Relaxed structures: Fm-3m LiF(100) on P4/nmm NaMgAs(001)

5 cells of LiF(100) on 2 of NaMgAs(001), with [031] along [110]; the film is strained by −1.6% and −1.6% in the plane and +1.3% along its normal. The learned potential PET-MAD placed the film on the substrate, for up to three pairs of terminations. DFT then relaxed up to 6 Å on each side of the interface, with the rest of the substrate held and the rest of the film rigid, and the same atoms of each slab alone.

The interface (12 As, 45 F, 45 Li, 12 Mg and 12 Na atoms), relaxed in r2SCAN+rVV10:
126
Lattice="4.3654 4.3654 0 -4.3654 4.3654 0 0 0 51.2" pbc="T T F"
Na -0.007 2.186 6.844
Na -0.007 6.552 6.844
As -2.193 4.369 7.765
As 2.172 4.369 7.765
Mg 2.173 2.184 9.324
Mg -0.012 4.365 9.323
Mg 4.353 4.365 9.323
Mg 2.173 6.549 9.324
As -0.008 2.185 10.853
As -0.008 6.55 10.853
Na -2.183 4.365 11.867
Na 2.183 4.365 11.867
Na 0 2.183 13.776
Na 0 6.548 13.776
As -2.183 4.365 14.821
As 2.183 4.365 14.821
Mg 0 0 16.363
Mg -2.183 2.183 16.363
Mg 2.183 2.183 16.363
Mg 0 4.365 16.363
As 0 2.183 17.906
As 0 6.548 17.906
Na -2.183 4.365 18.951
Na 2.183 4.365 18.951
Na 0 2.183 20.86
Na 0 6.548 20.86
As -2.187 4.376 21.887
As 2.18 4.376 21.887
Mg -0.004 0.005 23.422
Mg -2.191 2.194 23.421
Mg 2.184 2.194 23.421
Mg -0.004 4.381 23.42
As -0.004 2.195 24.967
As -0.003 6.559 24.992
Na -2.188 4.392 25.931
Na 2.173 4.38 25.932
Li -0.017 2.256 27.805
F 1.75 3.191 28.152
F -0.944 4.027 28.153
F -3.457 4.862 28.173
F 2.583 5.706 28.173
Li 0.779 4.905 28.345
Li -1.746 5.831 28.347
Li -2.651 3.06 28.367
Li 3.55 3.999 28.367
F -0.019 6.634 28.435
F -0.018 2.267 30.28
F -2.621 3.14 30.3
Li 1.698 3.135 30.266
Li -0.887 3.984 30.27
F 3.473 4.027 30.3
Li -3.513 4.916 30.265
F 0.855 4.87 30.294
F -1.779 5.758 30.294
Li 2.63 5.762 30.27
Li -0.019 6.631 30.342
Li -0.02 2.267 32.314
Li -2.633 3.144 32.314
F 1.729 3.139 32.312
F -0.89 4.015 32.312
Li 3.47 4.02 32.314
F -3.512 4.886 32.312
Li 0.857 4.88 32.313
Li -1.772 5.756 32.314
F 2.6 5.762 32.312
F -0.018 6.632 32.31
F -0.019 2.268 34.326
F -2.639 3.142 34.326
Li 1.727 3.142 34.326
Li -0.892 4.015 34.326
F 3.473 4.015 34.326
Li -3.512 4.888 34.326
F 0.854 4.888 34.326
F -1.766 5.761 34.326
Li 2.6 5.761 34.326
Li -0.019 6.634 34.326
Li -0.019 2.268 36.336
Li -2.639 3.142 36.336
F 1.727 3.142 36.336
F -0.892 4.015 36.336
Li 3.473 4.015 36.336
F -3.512 4.888 36.336
Li 0.854 4.888 36.336
Li -1.766 5.761 36.336
F 2.6 5.761 36.336
F -0.019 6.634 36.336
F -0.019 2.268 38.345
F -2.639 3.142 38.345
Li 1.727 3.142 38.345
Li -0.892 4.015 38.345
F 3.473 4.015 38.345
Li -3.512 4.888 38.345
F 0.854 4.888 38.345
F -1.766 5.761 38.345
Li 2.6 5.761 38.345
Li -0.019 6.634 38.345
Li -0.019 2.268 40.354
Li -2.639 3.142 40.354
F 1.727 3.142 40.354
F -0.892 4.015 40.354
Li 3.473 4.015 40.354
F -3.512 4.888 40.354
Li 0.854 4.888 40.354
Li -1.766 5.761 40.354
F 2.6 5.761 40.354
F -0.019 6.634 40.354
F -0.017 2.269 42.366
F -2.636 3.142 42.366
Li 1.73 3.143 42.375
Li -0.889 4.016 42.375
F 3.476 4.015 42.366
Li -3.508 4.889 42.375
F 0.856 4.888 42.366
F -1.763 5.761 42.366
Li 2.603 5.762 42.375
Li -0.016 6.635 42.375
Li -0.017 2.268 44.33
Li -2.636 3.141 44.33
Li 3.475 4.014 44.33
Li 0.856 4.887 44.33
Li -1.763 5.76 44.33
F 1.731 3.142 44.412
F -0.888 4.015 44.412
F -3.508 4.888 44.412
F 2.604 5.761 44.412
F -0.015 6.634 44.412

The strained slab of Fm-3m LiF(100) alone (45 F and 45 Li atoms), relaxed in r2SCAN+rVV10:
90
Lattice="4.3654 4.3654 0 -4.3654 4.3654 0 0 0 30.24" pbc="T T F"
Li -0.02 2.271 7.116
Li -2.638 3.144 7.116
F 1.728 3.145 7.057
F -0.891 4.018 7.057
Li 3.473 4.019 7.118
F -3.51 4.891 7.057
Li 0.855 4.89 7.117
Li -1.765 5.763 7.115
F 2.601 5.764 7.057
F -0.019 6.637 7.057
F -0.018 2.272 9.09
F -2.638 3.145 9.09
Li 1.727 3.144 9.078
Li -0.892 4.018 9.078
F 3.474 4.018 9.09
Li -3.511 4.891 9.078
F 0.854 4.891 9.09
F -1.764 5.765 9.09
Li 2.6 5.765 9.084
Li -0.02 6.637 9.077
Li -0.019 2.273 11.1
Li -2.639 3.146 11.101
F 1.727 3.146 11.1
F -0.892 4.019 11.1
Li 3.472 4.019 11.099
F -3.511 4.892 11.1
Li 0.852 4.892 11.1
Li -1.766 5.766 11.098
F 2.6 5.765 11.1
F -0.019 6.638 11.1
F -0.02 2.273 13.111
F -2.639 3.146 13.111
Li 1.727 3.146 13.111
Li -0.893 4.019 13.111
F 3.473 4.019 13.111
Li -3.512 4.892 13.111
F 0.853 4.892 13.111
F -1.766 5.765 13.111
Li 2.6 5.765 13.111
Li -0.02 6.638 13.111
Li -0.02 2.273 15.12
Li -2.639 3.146 15.12
F 1.727 3.146 15.12
F -0.893 4.019 15.12
Li 3.473 4.019 15.12
F -3.512 4.892 15.12
Li 0.853 4.892 15.12
Li -1.766 5.765 15.12
F 2.6 5.765 15.12
F -0.02 6.638 15.12
F -0.02 2.273 17.13
F -2.639 3.146 17.13
Li 1.727 3.146 17.13
Li -0.893 4.019 17.13
F 3.473 4.019 17.13
Li -3.512 4.892 17.13
F 0.853 4.892 17.13
F -1.766 5.765 17.13
Li 2.6 5.765 17.13
Li -0.02 6.638 17.13
Li -0.02 2.273 19.139
Li -2.639 3.146 19.139
F 1.727 3.146 19.139
F -0.893 4.019 19.139
Li 3.473 4.019 19.139
F -3.512 4.892 19.139
Li 0.853 4.892 19.139
Li -1.766 5.765 19.139
F 2.6 5.765 19.139
F -0.02 6.638 19.139
F -0.017 2.273 21.151
F -2.636 3.146 21.151
Li 1.73 3.147 21.16
Li -0.889 4.02 21.16
F 3.475 4.019 21.151
Li -3.508 4.893 21.16
F 0.856 4.892 21.151
F -1.763 5.765 21.151
Li 2.603 5.766 21.16
Li -0.016 6.639 21.16
Li -0.017 2.272 23.115
Li -2.637 3.145 23.115
Li 3.475 4.018 23.115
Li 0.856 4.891 23.115
Li -1.764 5.764 23.115
F 1.731 3.147 23.197
F -0.889 4.02 23.197
F -3.508 4.893 23.197
F 2.604 5.766 23.197
F -0.015 6.639 23.197
